Relaxed crystal structures

MgHfTi2C2 (P63/mmc), relaxed in r2SCAN:
{"group": "P6_3/mmc", "cell": {"a": 3.175, "c": 20.247}, "sites": [["Hf", "2a", 0, 0, 0], ["Ti", "4f", "1/3", "2/3", 0.1208], ["Mg", "2b", 0, 0, 0.25], ["C", "4f", "1/3", "2/3", 0.5706]]}

Ti2NbCdC2 (P63/mmc), relaxed in r2SCAN:
{"group": "P6_3/mmc", "cell": {"a": 3.141, "c": 19.294}, "sites": [["Nb", "2a", 0, 0, 0], ["Ti", "4f", "1/3", "2/3", 0.1231], ["Cd", "2b", 0, 0, 0.25], ["C", "4f", "1/3", "2/3", 0.5701]]}

ZrTi2CdC2 (P63/mmc), relaxed in r2SCAN:
{"group": "P6_3/mmc", "cell": {"a": 3.19, "c": 19.778}, "sites": [["Zr", "2a", 0, 0, 0], ["Ti", "4f", "1/3", "2/3", 0.1255], ["Cd", "2b", 0, 0, 0.25], ["C", "4f", "1/3", "2/3", 0.5745]]}

HfTi2CdC2 (P63/mmc), relaxed in r2SCAN:
{"group": "P6_3/mmc", "cell": {"a": 3.172, "c": 19.666}, "sites": [["Hf", "2a", 0, 0, 0], ["Ti", "4f", "1/3", "2/3", 0.1248], ["Cd", "2b", 0, 0, 0.25], ["C", "4f", "1/3", "2/3", 0.5726]]}

Ti3CdC2 (P-3m1), relaxed in r2SCAN:
{"group": "P-3m1", "cell": {"a": 3.091, "c": 9.659}, "sites": [["Ti", "1a", 0, 0, 0], ["Ti", "2d", "1/3", "2/3", 0.2429], ["Cd", "1b", 0, 0, 0.5], ["C", "2d", "1/3", "2/3", 0.8658]]}

Ti3CdC2 (R-3m), relaxed in r2SCAN:
{"group": "R-3m", "cell": {"a": 3.087, "c": 58.203}, "sites": [["C", "3a", 0, 0, 0], ["C", "3b", 0, 0, 0.5], ["C", "6c", 0, 0, 0.377], ["Ti", "6c", 0, 0, 0.3129], ["Ti", "6c", 0, 0, 0.0615], ["Ti", "6c", 0, 0, 0.1859], ["Cd", "6c", 0, 0, 0.4379]]}

Ti3CdC2 (R-3m), relaxed in r2SCAN:
{"group": "R-3m", "cell": {"a": 3.088, "c": 29.131}, "sites": [["Ti", "3a", 0, 0, 0], ["Cd", "3b", 0, 0, 0.5], ["C", "6c", 0, 0, 0.3777], ["Ti", "6c", 0, 0, 0.253]]}
